Relaxed structures from a DFT study of the reaction O-H* + SiMe3(NMe2) → O-SiMe3* + HNMe2 (first ligand exchange) on hydroxylated α-Al2O3(0001), with 5.1 terminal OH and 5.1 bridging OH per nm²

They can include metastable forms and reference structures, such as a clean host or a free molecule. Learned potentials proposed many of the starting structures, and made any amorphous part.

A slab (Al56H28O98), relaxed in r2SCAN+rVV10 with the first 56 atoms held:
182
Lattice="12.5758 0 0 -6.2879 10.891 0 0 0 30" pbc="T T F"
H 12.078 0.426 6
H 7.579 1.984 6.002
H 3.086 3.545 6.004
H -1.402 5.098 6.001
H 6.686 6.653 6.001
H 2.189 8.203 6
H -2.3 9.76 6
O 7.993 1.371 6.608
O 3.509 2.935 6.607
O -0.982 4.489 6.608
O 7.103 6.043 6.608
O 2.608 7.594 6.608
O -1.886 9.149 6.608
O 6.199 10.703 6.608
H 1.772 1.181 8.071
H 9.855 2.739 8.071
H 5.36 4.297 8.069
H 0.868 5.855 8.068
H -3.622 7.409 8.069
H 4.464 8.963 8.069
H -0.028 10.52 8.068
Al 7.934 1.521 8.303
Al 3.443 3.078 8.303
Al -1.048 4.633 8.303
Al 7.036 6.189 8.303
Al 2.545 7.744 8.303
Al -1.947 9.3 8.302
Al 6.138 10.855 8.303
O 1.209 1.086 8.858
O 9.293 2.642 8.858
O 4.803 4.198 8.859
O 0.311 5.755 8.858
O -4.18 7.31 8.858
O 3.904 8.866 8.857
O -0.588 10.422 8.857
O 10.981 0.625 9.012
O 3.784 1.529 9.037
O 6.489 2.181 9.012
O -0.707 3.085 9.038
O 1.997 3.737 9.011
O 7.378 4.64 9.038
O -2.493 5.293 9.012
O 2.887 6.196 9.038
O 5.591 6.848 9.012
O -1.605 7.752 9.038
O 1.1 8.405 9.012
O 6.479 9.307 9.038
O -3.392 9.96 9.012
O 1.988 10.864 9.038
Al 5.336 1.127 9.858
Al 0.844 2.683 9.858
Al 8.929 4.239 9.858
Al 4.438 5.794 9.858
Al -0.054 7.351 9.858
Al -4.545 8.906 9.858
Al 3.539 10.462 9.858
Al 2.732 0.52 10.203
Al 10.817 2.076 10.203
Al 6.325 3.632 10.202
Al 1.834 5.188 10.202
Al -2.657 6.744 10.202
Al 5.427 8.3 10.203
Al 0.936 9.856 10.203
O 4.305 0.079 11.097
O 6.746 0.548 11.128
O 9.607 0.964 11.14
O -0.187 1.635 11.098
O 2.254 2.104 11.128
O 5.116 2.52 11.14
O 7.898 3.191 11.098
O 10.339 3.66 11.128
O 0.624 4.076 11.14
O 3.406 4.747 11.098
O 5.848 5.216 11.128
O 8.709 5.631 11.14
O -1.085 6.303 11.098
O 1.356 6.772 11.128
O 4.218 7.187 11.14
O 6.999 7.859 11.098
O -3.135 8.327 11.128
O -0.274 8.743 11.14
O 2.508 9.414 11.098
O 4.949 9.883 11.128
O -4.765 10.299 11.14
Al 12.561 0.004 11.954
Al 8.069 1.56 11.954
Al 3.578 3.117 11.954
Al -0.914 4.672 11.954
Al 7.171 6.228 11.954
Al 2.68 7.783 11.954
Al -1.812 9.339 11.954
Al 5.406 1.031 12.462
Al 0.914 2.587 12.461
Al 8.998 4.143 12.461
Al 4.508 5.698 12.462
Al 0.016 7.254 12.461
Al -4.475 8.81 12.462
Al 3.609 10.366 12.461
O 8.358 0.07 13.276
O 11.221 0.488 13.288
O 1.086 0.956 13.319
O 3.867 1.626 13.276
O 6.729 2.044 13.288
O 9.171 2.512 13.319
O -0.625 3.182 13.275
O 2.238 3.599 13.288
O 4.68 4.068 13.319
O 7.46 4.738 13.276
O -2.253 5.155 13.288
O 0.188 5.624 13.319
O 2.969 6.294 13.276
O 5.831 6.711 13.288
O 8.273 7.179 13.319
O -1.523 7.85 13.276
O 1.34 8.267 13.288
O 3.782 8.735 13.319
O 6.562 9.406 13.276
O -3.152 9.823 13.288
O -0.71 10.291 13.319
Al 2.658 0.514 14.219
Al 10.742 2.071 14.218
Al 6.251 3.626 14.219
Al 1.76 5.182 14.219
Al -2.732 6.738 14.219
Al 5.353 8.294 14.22
Al 0.862 9.849 14.22
Al 8.138 1.465 14.553
Al 3.647 3.02 14.553
Al -0.844 4.577 14.553
Al 7.24 6.132 14.553
Al 2.749 7.688 14.553
Al -1.742 9.244 14.553
Al -6.234 10.8 14.553
O 6.986 0.412 15.406
O 9.688 1.059 15.379
O 2.494 1.968 15.405
O 5.197 2.614 15.379
O -1.998 3.524 15.405
O 0.705 4.17 15.378
O 6.087 5.08 15.406
O 8.79 5.726 15.378
O 1.596 6.636 15.405
O 4.299 7.282 15.379
O -2.896 8.192 15.405
O -0.192 8.837 15.379
O 5.189 9.748 15.406
O -4.684 10.393 15.379
O -0.311 1.503 15.565
O 7.773 3.059 15.564
O 3.281 4.614 15.563
O -1.21 6.17 15.563
O 6.874 7.726 15.563
O 2.383 9.282 15.564
O -2.108 10.837 15.564
Al 5.54 1.068 16.117
Al 1.049 2.625 16.117
Al 9.133 4.181 16.117
Al 4.641 5.736 16.117
Al 0.15 7.291 16.117
Al -4.341 8.848 16.117
Al 3.743 10.404 16.117
H 11.709 1.399 16.355
H 7.219 2.955 16.356
H 2.727 4.51 16.355
H -1.763 6.066 16.356
H 6.321 7.622 16.355
H 1.829 9.179 16.355
H -2.662 10.733 16.356
O 5.478 1.217 17.812
O 0.99 2.776 17.812
O 9.073 4.33 17.811
O 4.58 5.884 17.811
O 0.088 7.439 17.811
O -4.401 8.996 17.811
O 3.683 10.554 17.811
H 5.897 0.607 18.417
H 1.411 2.167 18.417
H 9.49 3.719 18.417
H 4.995 5.272 18.417
H 0.505 6.827 18.417
H -3.983 8.386 18.416
H 4.102 9.944 18.417

A slab (Al56C5H43NO98Si), relaxed in r2SCAN+rVV10 with the first 56 atoms held:
204
Lattice="12.5758 0 0 -6.2879 10.891 0 0 0 30" pbc="T T F"
H 12.078 0.426 6
H 7.579 1.984 6.002
H 3.086 3.545 6.004
H -1.402 5.098 6.001
H 6.686 6.653 6.001
H 2.189 8.203 6
H -2.3 9.76 6
O 7.993 1.371 6.608
O 3.509 2.935 6.607
O -0.982 4.489 6.608
O 7.103 6.043 6.608
O 2.608 7.594 6.608
O -1.886 9.149 6.608
O 6.199 10.703 6.608
H 1.772 1.181 8.071
H 9.855 2.739 8.071
H 5.36 4.297 8.069
H 0.868 5.855 8.068
H -3.622 7.409 8.069
H 4.464 8.963 8.069
H -0.028 10.52 8.068
Al 7.934 1.521 8.303
Al 3.443 3.078 8.303
Al -1.048 4.633 8.303
Al 7.036 6.189 8.303
Al 2.545 7.744 8.303
Al -1.947 9.3 8.302
Al 6.138 10.855 8.303
O 1.209 1.086 8.858
O 9.293 2.642 8.858
O 4.803 4.198 8.859
O 0.311 5.755 8.858
O -4.18 7.31 8.858
O 3.904 8.866 8.857
O -0.588 10.422 8.857
O 10.981 0.625 9.012
O 3.784 1.529 9.037
O 6.489 2.181 9.012
O -0.707 3.085 9.038
O 1.997 3.737 9.011
O 7.378 4.64 9.038
O -2.493 5.293 9.012
O 2.887 6.196 9.038
O 5.591 6.848 9.012
O -1.605 7.752 9.038
O 1.1 8.405 9.012
O 6.479 9.307 9.038
O -3.392 9.96 9.012
O 1.988 10.864 9.038
Al 5.336 1.127 9.858
Al 0.844 2.683 9.858
Al 8.929 4.239 9.858
Al 4.438 5.794 9.858
Al -0.054 7.351 9.858
Al -4.545 8.906 9.858
Al 3.539 10.462 9.858
Al 2.732 0.521 10.203
Al 10.817 2.076 10.203
Al 6.326 3.632 10.203
Al 1.834 5.188 10.202
Al -2.657 6.744 10.202
Al 5.427 8.3 10.202
Al 0.936 9.856 10.202
O 4.305 0.08 11.097
O 6.746 0.548 11.129
O 9.608 0.963 11.142
O -0.187 1.635 11.099
O 2.254 2.104 11.129
O 5.116 2.52 11.141
O 7.898 3.19 11.097
O 10.339 3.659 11.128
O 0.625 4.075 11.141
O 3.405 4.747 11.098
O 5.846 5.216 11.127
O 8.709 5.632 11.138
O -1.084 6.303 11.097
O 1.357 6.771 11.128
O 4.217 7.188 11.14
O 6.998 7.86 11.096
O -3.135 8.329 11.126
O -0.273 8.744 11.139
O 2.508 9.415 11.099
O 4.949 9.884 11.13
O -4.766 10.3 11.14
Al 12.56 0.005 11.956
Al 8.07 1.56 11.956
Al 3.578 3.116 11.955
Al -0.913 4.672 11.955
Al 7.171 6.228 11.951
Al 2.679 7.784 11.954
Al -1.812 9.34 11.952
Al 5.406 1.031 12.461
Al 0.914 2.588 12.463
Al 8.999 4.142 12.462
Al 4.507 5.698 12.461
Al 0.017 7.253 12.461
Al -4.477 8.812 12.459
Al 3.609 10.366 12.463
O 8.36 0.07 13.281
O 11.22 0.489 13.293
O 1.086 0.957 13.322
O 3.867 1.627 13.277
O 6.73 2.042 13.289
O 9.172 2.51 13.321
O -0.624 3.182 13.279
O 2.238 3.6 13.291
O 4.679 4.067 13.319
O 7.457 4.738 13.267
O -2.25 5.155 13.282
O 0.189 5.624 13.322
O 2.969 6.293 13.278
O 5.829 6.712 13.287
O 8.27 7.182 13.31
O -1.523 7.85 13.271
O 1.34 8.266 13.287
O 3.782 8.735 13.322
O 6.562 9.407 13.277
O -3.152 9.824 13.286
O -0.709 10.292 13.319
Al 2.658 0.514 14.22
Al 10.742 2.074 14.225
Al 6.254 3.626 14.216
Al 1.759 5.182 14.223
Al -2.735 6.738 14.208
Al 5.354 8.292 14.22
Al 0.862 9.849 14.22
Al 7.242 6.132 14.547
Al -1.742 9.243 14.549
Al 8.14 1.467 14.558
Al 3.649 3.022 14.553
Al -0.848 4.578 14.557
Al 2.749 7.685 14.553
Al -6.234 10.801 14.555
O 6.987 0.413 15.411
O 9.689 1.057 15.391
O 2.496 1.969 15.407
O 5.199 2.617 15.381
O -2.003 3.526 15.407
O 0.704 4.171 15.383
O 6.089 5.08 15.399
O 8.794 5.728 15.352
O 1.595 6.636 15.41
O 4.298 7.28 15.384
O -2.895 8.192 15.397
O -0.195 8.838 15.377
O 5.191 9.746 15.408
O -4.685 10.394 15.386
O -0.311 1.506 15.568
O 7.776 3.062 15.558
O 3.284 4.616 15.567
O -1.211 6.17 15.569
O 6.874 7.726 15.559
O 2.378 9.279 15.558
O -2.109 10.837 15.558
Al 5.537 1.067 16.113
Al 1.051 2.626 16.117
Al 9.13 4.195 16.13
Al 4.649 5.734 16.121
Al 0.145 7.293 16.118
Al -4.339 8.842 16.114
Al 3.74 10.394 16.11
H 7.213 2.975 16.345
H 11.702 1.412 16.354
H 2.731 4.511 16.359
H -1.773 6.062 16.356
H 6.324 7.616 16.353
H 1.831 9.171 16.354
H -2.657 10.729 16.354
O 5.454 1.197 17.81
O 1.014 2.763 17.818
O 9.036 4.43 17.79
O 4.612 5.869 17.819
O 0.092 7.452 17.814
O -4.385 8.968 17.813
O 3.667 10.481 17.814
H 5.899 0.595 18.406
H 1.47 2.152 18.395
H 5.068 5.267 18.407
H 0.544 6.853 18.407
H -3.952 8.336 18.387
H 4.078 9.822 18.374
H 9.221 3.875 18.581
H 6.547 3.468 18.967
H 8.006 0.714 19.188
H -1.145 2.743 19.391
H 10.315 1.379 19.495
C 10.657 2.277 20.011
C 6.658 3.703 20.028
H 6.889 4.767 20.121
H -1.823 4.931 20.108
N 9.549 3.211 20.2
C 7.792 0.856 20.251
H 6.768 0.53 20.457
H 5.698 3.515 20.515
H 8.46 0.19 20.802
Si 7.995 2.633 20.779
C -2.562 4.472 20.771
H 9.183 5.173 20.874
H 11.126 1.983 20.963
H -2.1 4.335 21.759
C 7.904 2.746 22.646
H 6.959 2.341 23.015
H 7.974 3.779 22.995
H 8.712 2.181 23.118

A slab (Al56C5H43NO98Si), relaxed in r2SCAN+rVV10 with the first 56 atoms held:
204
Lattice="12.5758 0 0 -6.2879 10.891 0 0 0 30" pbc="T T F"
H 12.078 0.426 6
H 7.579 1.984 6.002
H 3.086 3.545 6.004
H -1.402 5.098 6.001
H 6.686 6.653 6.001
H 2.189 8.203 6
H -2.3 9.76 6
O 7.993 1.371 6.608
O 3.509 2.935 6.607
O -0.982 4.489 6.608
O 7.103 6.043 6.608
O 2.608 7.594 6.608
O -1.886 9.149 6.608
O 6.199 10.703 6.608
H 1.772 1.181 8.071
H 9.855 2.739 8.071
H 5.36 4.297 8.069
H 0.868 5.855 8.068
H -3.622 7.409 8.069
H 4.464 8.963 8.069
H -0.028 10.52 8.068
Al 7.934 1.521 8.303
Al 3.443 3.078 8.303
Al -1.048 4.633 8.303
Al 7.036 6.189 8.303
Al 2.545 7.744 8.303
Al -1.947 9.3 8.302
Al 6.138 10.855 8.303
O 1.209 1.086 8.858
O 9.293 2.642 8.858
O 4.803 4.198 8.859
O 0.311 5.755 8.858
O -4.18 7.31 8.858
O 3.904 8.866 8.857
O -0.588 10.422 8.857
O 10.981 0.625 9.012
O 3.784 1.529 9.037
O 6.489 2.181 9.012
O -0.707 3.085 9.038
O 1.997 3.737 9.011
O 7.378 4.64 9.038
O -2.493 5.293 9.012
O 2.887 6.196 9.038
O 5.591 6.848 9.012
O -1.605 7.752 9.038
O 1.1 8.405 9.012
O 6.479 9.307 9.038
O -3.392 9.96 9.012
O 1.988 10.864 9.038
Al 5.336 1.127 9.858
Al 0.844 2.683 9.858
Al 8.929 4.239 9.858
Al 4.438 5.794 9.858
Al -0.054 7.351 9.858
Al -4.545 8.906 9.858
Al 3.539 10.462 9.858
Al 2.733 0.52 10.203
Al 10.817 2.076 10.203
Al 6.326 3.632 10.203
Al 1.834 5.188 10.202
Al -2.658 6.745 10.202
Al 5.427 8.3 10.202
Al 0.936 9.856 10.203
O 4.305 0.08 11.099
O 6.746 0.548 11.13
O 9.608 0.964 11.14
O -0.186 1.634 11.097
O 2.255 2.104 11.129
O 5.116 2.519 11.142
O 7.898 3.19 11.098
O 10.339 3.659 11.127
O 0.625 4.076 11.139
O 3.406 4.747 11.098
O 5.847 5.215 11.127
O 8.709 5.631 11.139
O -1.085 6.304 11.097
O 1.356 6.772 11.127
O 4.217 7.187 11.14
O 6.999 7.859 11.096
O -3.135 8.329 11.129
O -0.274 8.744 11.14
O 2.508 9.414 11.097
O 4.949 9.883 11.128
O -4.765 10.299 11.141
Al 12.56 0.004 11.955
Al 8.07 1.56 11.957
Al 3.578 3.117 11.955
Al -0.914 4.672 11.952
Al 7.171 6.228 11.951
Al 2.679 7.784 11.953
Al -1.811 9.34 11.956
Al 5.406 1.033 12.464
Al 0.915 2.586 12.461
Al 8.999 4.142 12.463
Al 4.507 5.697 12.461
Al 0.015 7.255 12.461
Al -4.475 8.812 12.461
Al 3.61 10.365 12.461
O 8.361 0.071 13.276
O 11.221 0.487 13.288
O 1.088 0.955 13.321
O 3.866 1.626 13.28
O 6.73 2.045 13.291
O 9.172 2.51 13.321
O -0.623 3.182 13.273
O 2.237 3.599 13.288
O 4.679 4.067 13.319
O 7.458 4.736 13.272
O -2.251 5.156 13.283
O 0.188 5.625 13.317
O 2.968 6.293 13.275
O 5.83 6.709 13.285
O 8.272 7.181 13.313
O -1.523 7.852 13.276
O 1.339 8.267 13.286
O 3.782 8.734 13.319
O 6.563 9.406 13.276
O -3.151 9.825 13.292
O -0.711 10.293 13.321
Al 2.657 0.516 14.223
Al 10.745 2.069 14.22
Al 6.25 3.627 14.222
Al 1.759 5.182 14.217
Al -2.733 6.74 14.216
Al 5.355 8.29 14.22
Al 0.862 9.85 14.217
Al -0.847 4.578 14.548
Al 7.241 6.13 14.547
Al 8.142 1.467 14.558
Al 3.646 3.02 14.555
Al 2.747 7.686 14.551
Al -1.743 9.248 14.558
Al -6.23 10.796 14.554
O 6.988 0.41 15.402
O 9.691 1.055 15.387
O 2.49 1.972 15.414
O 5.196 2.617 15.379
O -1.995 3.521 15.399
O 0.703 4.175 15.375
O 6.088 5.081 15.406
O 8.791 5.726 15.36
O 1.594 6.636 15.407
O 4.296 7.282 15.38
O -2.894 8.193 15.407
O -0.193 8.838 15.38
O 5.192 9.746 15.407
O -4.68 10.39 15.386
O 6.869 7.725 15.547
O -0.309 1.499 15.558
O 7.782 3.058 15.58
O 3.281 4.615 15.56
O -1.213 6.167 15.568
O 2.378 9.28 15.554
O -2.102 10.845 15.582
Al 5.551 1.077 16.123
Al 1.042 2.628 16.116
Al 9.143 4.191 16.125
Al 4.641 5.736 16.116
Al 0.146 7.29 16.116
Al -4.345 8.837 16.118
Al 3.74 10.393 16.109
H 1.826 9.179 16.347
H 11.718 1.385 16.351
H 7.23 2.945 16.372
H 2.735 4.505 16.355
H -1.771 6.055 16.357
H 6.334 7.617 16.351
H -2.681 10.759 16.358
O 5.579 1.274 17.814
O 1.031 2.675 17.82
O 9.158 4.421 17.795
O 4.564 5.876 17.812
O 0.079 7.438 17.811
O -4.46 8.903 17.814
O 3.66 10.485 17.812
H 0.455 3.257 18.313
H 5.97 0.639 18.413
H 4.975 5.256 18.414
H 0.526 6.874 18.44
H -4.021 8.288 18.399
H 4.104 9.858 18.382
H 9.47 3.828 18.515
H 8.579 1.414 19.187
H 10.966 1.46 19.2
H -1.515 5.661 19.475
H 7.64 2.764 19.844
H 7.946 5.421 19.86
C 8.506 2.125 20.016
C 10.908 2.065 20.109
N 9.729 2.927 20.072
H -0.756 2.659 20.189
C -1.388 5.41 20.532
H -0.416 4.928 20.664
H 8.339 1.546 20.937
C 8.154 5.25 20.919
H 10.888 1.373 20.965
Si 9.769 4.341 21.116
H -1.358 6.348 21.093
H 7.314 4.706 21.356
H 8.208 6.221 21.419
C 10.034 3.854 22.904
H -1.588 3.342 23.045
H 9.243 3.187 23.257
H -2.542 4.733 23.554

A slab (Al56C5H43NO98Si), relaxed in r2SCAN+rVV10 with the first 56 atoms held:
204
Lattice="12.5758 0 0 -6.2879 10.891 0 0 0 30" pbc="T T F"
H 12.078 0.426 6
H 7.579 1.984 6.002
H 3.086 3.545 6.004
H -1.402 5.098 6.001
H 6.686 6.653 6.001
H 2.189 8.203 6
H -2.3 9.76 6
O 7.993 1.371 6.608
O 3.509 2.935 6.607
O -0.982 4.489 6.608
O 7.103 6.043 6.608
O 2.608 7.594 6.608
O -1.886 9.149 6.608
O 6.199 10.703 6.608
H 1.772 1.181 8.071
H 9.855 2.739 8.071
H 5.36 4.297 8.069
H 0.868 5.855 8.068
H -3.622 7.409 8.069
H 4.464 8.963 8.069
H -0.028 10.52 8.068
Al 7.934 1.521 8.303
Al 3.443 3.078 8.303
Al -1.048 4.633 8.303
Al 7.036 6.189 8.303
Al 2.545 7.744 8.303
Al -1.947 9.3 8.302
Al 6.138 10.855 8.303
O 1.209 1.086 8.858
O 9.293 2.642 8.858
O 4.803 4.198 8.859
O 0.311 5.755 8.858
O -4.18 7.31 8.858
O 3.904 8.866 8.857
O -0.588 10.422 8.857
O 10.981 0.625 9.012
O 3.784 1.529 9.037
O 6.489 2.181 9.012
O -0.707 3.085 9.038
O 1.997 3.737 9.011
O 7.378 4.64 9.038
O -2.493 5.293 9.012
O 2.887 6.196 9.038
O 5.591 6.848 9.012
O -1.605 7.752 9.038
O 1.1 8.405 9.012
O 6.479 9.307 9.038
O -3.392 9.96 9.012
O 1.988 10.864 9.038
Al 5.336 1.127 9.858
Al 0.844 2.683 9.858
Al 8.929 4.239 9.858
Al 4.438 5.794 9.858
Al -0.054 7.351 9.858
Al -4.545 8.906 9.858
Al 3.539 10.462 9.858
Al 2.732 0.521 10.203
Al 10.816 2.076 10.203
Al 6.325 3.632 10.202
Al 1.834 5.188 10.203
Al -2.658 6.744 10.202
Al 5.427 8.3 10.203
Al 0.936 9.856 10.202
O 4.304 0.078 11.097
O 6.745 0.547 11.126
O 9.607 0.963 11.14
O -0.187 1.636 11.099
O 2.253 2.105 11.128
O 5.115 2.52 11.138
O 7.898 3.191 11.096
O 10.339 3.66 11.127
O 0.624 4.076 11.141
O 3.406 4.747 11.098
O 5.847 5.216 11.128
O 8.709 5.632 11.139
O -1.085 6.304 11.098
O 1.357 6.772 11.129
O 4.218 7.187 11.141
O 7 7.859 11.098
O -3.135 8.328 11.129
O -0.273 8.743 11.14
O 2.509 9.414 11.098
O 4.95 9.884 11.13
O -4.765 10.3 11.141
Al 12.56 0.005 11.957
Al 8.067 1.56 11.952
Al 3.578 3.116 11.953
Al -0.914 4.673 11.953
Al 7.17 6.227 11.955
Al 2.681 7.783 11.955
Al -1.811 9.339 11.954
Al 5.405 1.031 12.46
Al 0.913 2.588 12.463
Al 8.998 4.141 12.46
Al 4.509 5.697 12.464
Al 0.018 7.255 12.461
Al -4.477 8.812 12.461
Al 3.61 10.367 12.463
O 8.358 0.068 13.275
O 11.221 0.49 13.292
O 1.085 0.957 13.322
O 3.864 1.626 13.272
O 6.727 2.039 13.28
O 9.173 2.51 13.315
O -0.626 3.183 13.28
O 2.236 3.601 13.289
O 4.681 4.066 13.318
O 7.462 4.74 13.275
O -2.253 5.156 13.282
O 0.189 5.625 13.321
O 2.969 6.294 13.279
O 5.831 6.712 13.288
O 8.274 7.181 13.318
O -1.522 7.853 13.274
O 1.34 8.267 13.29
O 3.783 8.735 13.322
O 6.562 9.408 13.278
O -3.152 9.823 13.29
O -0.71 10.291 13.32
Al 2.658 0.515 14.219
Al 10.739 2.075 14.223
Al 6.255 3.62 14.229
Al 1.76 5.183 14.223
Al -2.73 6.74 14.207
Al 5.355 8.293 14.22
Al 0.862 9.85 14.22
Al 8.137 1.462 14.548
Al 3.646 3.022 14.548
Al -0.849 4.579 14.552
Al 7.245 6.13 14.554
Al 2.752 7.689 14.555
Al -1.742 9.248 14.554
Al -6.235 10.803 14.557
O 6.985 0.412 15.408
O 9.688 1.06 15.378
O 2.491 1.968 15.399
O 5.187 2.613 15.375
O -2.002 3.536 15.414
O 0.699 4.175 15.384
O 6.087 5.083 15.403
O 8.804 5.729 15.378
O 1.598 6.639 15.412
O 4.299 7.282 15.386
O -2.893 8.193 15.409
O -0.192 8.84 15.384
O 5.191 9.748 15.409
O -4.684 10.395 15.385
O 7.752 3.053 15.516
O -1.21 6.183 15.545
O -0.312 1.509 15.578
O 3.278 4.614 15.562
O 6.874 7.726 15.559
O 2.384 9.286 15.56
O -2.105 10.842 15.563
Al 5.543 1.077 16.12
Al 1.053 2.63 16.117
Al 9.103 4.165 16.115
Al 4.643 5.731 16.119
Al 0.149 7.292 16.114
Al -4.344 8.845 16.115
Al 3.744 10.406 16.117
H -1.799 6.106 16.312
H 11.694 1.416 16.359
H 7.281 2.948 16.363
H 2.736 4.5 16.361
H 6.322 7.62 16.351
H 1.826 9.191 16.35
H -2.658 10.74 16.355
O 5.457 1.214 17.816
O 1.065 2.786 17.817
O 8.764 4.043 17.757
O 4.581 5.852 17.818
O 0.055 7.392 17.816
O -4.422 8.956 17.815
O 3.68 10.532 17.815
H 5.942 0.653 18.419
H 1.546 2.177 18.376
H 5.028 5.236 18.398
H 0.549 6.816 18.399
H -3.983 8.346 18.405
H 4.122 9.924 18.407
H 9.233 4.326 18.577
H -0.852 4.8 18.738
H -2.281 6.683 19.142
H -1.089 3.295 19.607
C -1.15 4.377 19.705
H 9.333 1.817 19.769
H 7.077 4.008 19.819
N -2.507 4.793 20.036
C -2.62 6.245 20.089
H -3.658 6.539 20.26
H -0.41 4.705 20.45
C 9.451 2.048 20.83
C 7.322 4.24 20.858
H -2.001 6.688 20.883
H 7.071 5.285 21.049
H 10.452 1.737 21.137
Si 9.12 3.847 21.176
H 8.737 1.432 21.385
H 6.685 3.63 21.504
C 9.569 4.272 22.943
H -1.951 4.072 23.145
H 9.383 5.326 23.164
H 8.982 3.681 23.65

A slab (Al56C5H43NO98Si), relaxed in r2SCAN+rVV10 with the first 56 atoms held:
204
Lattice="12.5758 0 0 -6.2879 10.891 0 0 0 30" pbc="T T F"
H 12.078 0.426 6.001
H 7.579 1.984 6.002
H 3.086 3.545 6.004
H -1.402 5.098 6.001
H 6.686 6.653 6.001
H 2.189 8.203 6
H -2.3 9.76 6
O 7.993 1.37 6.608
O 3.509 2.935 6.608
O -0.982 4.489 6.608
O 7.103 6.042 6.608
O 2.608 7.594 6.608
O -1.886 9.149 6.608
O 6.199 10.703 6.608
H 1.772 1.181 8.071
H 9.855 2.739 8.071
H 5.36 4.297 8.069
H 0.868 5.855 8.068
H -3.622 7.409 8.068
H 4.464 8.963 8.068
H -0.028 10.52 8.068
Al 7.934 1.521 8.303
Al 3.443 3.078 8.302
Al -1.048 4.634 8.303
Al 7.036 6.189 8.303
Al 2.545 7.744 8.302
Al -1.947 9.3 8.302
Al 6.138 10.856 8.303
O 1.209 1.086 8.858
O 9.294 2.642 8.858
O 4.803 4.198 8.859
O 0.311 5.755 8.858
O -4.18 7.31 8.858
O 3.904 8.866 8.857
O -0.588 10.422 8.856
O 10.981 0.625 9.012
O 3.784 1.529 9.038
O 6.489 2.181 9.012
O -0.707 3.085 9.038
O 1.997 3.737 9.012
O 7.378 4.64 9.038
O -2.493 5.293 9.012
O 2.887 6.196 9.038
O 5.591 6.848 9.012
O -1.605 7.752 9.038
O 1.1 8.405 9.012
O 6.479 9.307 9.038
O -3.392 9.96 9.012
O 1.988 10.864 9.038
Al 5.336 1.127 9.858
Al 0.844 2.683 9.858
Al 8.929 4.239 9.858
Al 4.438 5.794 9.858
Al -0.054 7.351 9.858
Al -4.545 8.906 9.858
Al 3.54 10.462 9.858
Al 2.732 0.521 10.202
Al 10.816 2.077 10.203
Al 6.326 3.632 10.203
Al 1.834 5.188 10.202
Al -2.657 6.744 10.202
Al 5.427 8.3 10.202
Al 0.936 9.855 10.202
O 4.305 0.079 11.097
O 6.746 0.548 11.128
O 9.607 0.964 11.141
O -0.187 1.636 11.099
O 2.254 2.104 11.129
O 5.117 2.52 11.14
O 7.899 3.191 11.098
O 10.34 3.659 11.129
O 0.624 4.076 11.141
O 3.406 4.747 11.098
O 5.847 5.216 11.127
O 8.71 5.632 11.138
O -1.085 6.303 11.097
O 1.356 6.771 11.128
O 4.217 7.187 11.14
O 6.999 7.859 11.096
O -3.135 8.328 11.127
O -0.274 8.744 11.139
O 2.509 9.415 11.098
O 4.949 9.883 11.129
O -4.766 10.3 11.14
Al 12.56 0.005 11.954
Al 8.07 1.56 11.955
Al 3.578 3.116 11.954
Al -0.914 4.672 11.955
Al 7.172 6.228 11.952
Al 2.679 7.784 11.953
Al -1.812 9.339 11.952
Al 5.405 1.031 12.461
Al 0.914 2.588 12.463
Al 9 4.142 12.463
Al 4.507 5.698 12.461
Al 0.016 7.254 12.461
Al -4.477 8.812 12.46
Al 3.609 10.366 12.462
O 8.36 0.07 13.28
O 11.219 0.489 13.291
O 1.086 0.956 13.319
O 3.867 1.627 13.275
O 6.729 2.042 13.288
O 9.171 2.51 13.32
O -0.624 3.183 13.28
O 2.238 3.6 13.29
O 4.68 4.068 13.318
O 7.458 4.739 13.269
O -2.25 5.156 13.283
O 0.189 5.624 13.322
O 2.969 6.292 13.276
O 5.831 6.712 13.286
O 8.272 7.183 13.313
O -1.523 7.85 13.274
O 1.34 8.266 13.286
O 3.782 8.734 13.319
O 6.56 9.406 13.275
O -3.152 9.823 13.287
O -0.708 10.291 13.319
Al 2.659 0.515 14.217
Al 10.741 2.074 14.223
Al 6.254 3.628 14.217
Al 1.758 5.181 14.221
Al -2.733 6.739 14.214
Al 5.354 8.292 14.22
Al 0.863 9.849 14.219
Al 7.242 6.132 14.548
Al 8.139 1.467 14.557
Al 3.649 3.022 14.552
Al -0.847 4.577 14.557
Al 2.749 7.685 14.551
Al -1.743 9.244 14.551
Al -6.234 10.802 14.552
O 6.988 0.413 15.41
O 9.689 1.058 15.39
O 2.497 1.968 15.403
O 5.198 2.617 15.38
O -2.003 3.527 15.408
O 0.705 4.169 15.385
O 6.089 5.081 15.403
O 8.794 5.728 15.354
O 1.596 6.635 15.406
O 4.298 7.282 15.382
O -2.896 8.194 15.405
O -0.194 8.838 15.379
O 5.192 9.747 15.406
O -4.685 10.396 15.378
O -0.312 1.505 15.565
O 7.775 3.063 15.558
O 3.284 4.615 15.566
O -1.21 6.17 15.568
O 6.875 7.726 15.562
O 2.378 9.279 15.556
O -2.11 10.839 15.558
Al 5.537 1.069 16.113
Al 1.051 2.621 16.116
Al 9.13 4.194 16.13
Al 4.646 5.735 16.12
Al 0.15 7.292 16.117
Al -4.342 8.849 16.114
Al 3.741 10.394 16.109
H 7.212 2.973 16.345
H 11.702 1.409 16.352
H 2.732 4.507 16.358
H -1.77 6.063 16.356
H 6.326 7.616 16.355
H 1.829 9.174 16.351
H -2.663 10.736 16.351
O 5.458 1.204 17.809
O 1.009 2.738 17.818
O 9.033 4.425 17.791
O 4.588 5.87 17.818
O 0.111 7.446 17.814
O -4.402 9.002 17.81
O 3.666 10.478 17.812
H 5.908 0.606 18.406
H 1.466 2.12 18.388
H 5.049 5.279 18.414
H 0.563 6.844 18.403
H -3.985 8.378 18.403
H 4.076 9.817 18.37
H 9.22 3.875 18.584
H 6.647 3.609 18.96
H 7.999 0.738 19.165
H -1.142 2.759 19.404
H 10.327 1.391 19.517
C 10.663 2.293 20.026
C 6.659 3.719 20.047
H -1.828 4.947 20.112
C 7.792 0.869 20.23
N 9.55 3.223 20.208
H 6.812 4.775 20.282
H 6.769 0.543 20.44
H 5.679 3.422 20.43
H 8.461 0.195 20.769
Si 7.997 2.638 20.782
C -2.569 4.488 20.774
H 9.174 5.187 20.868
H 11.133 2.01 20.98
H -2.11 4.361 21.764
C 7.906 2.723 22.649
H 6.951 2.334 23.011
H 8 3.748 23.015
H 8.7 2.131 23.112
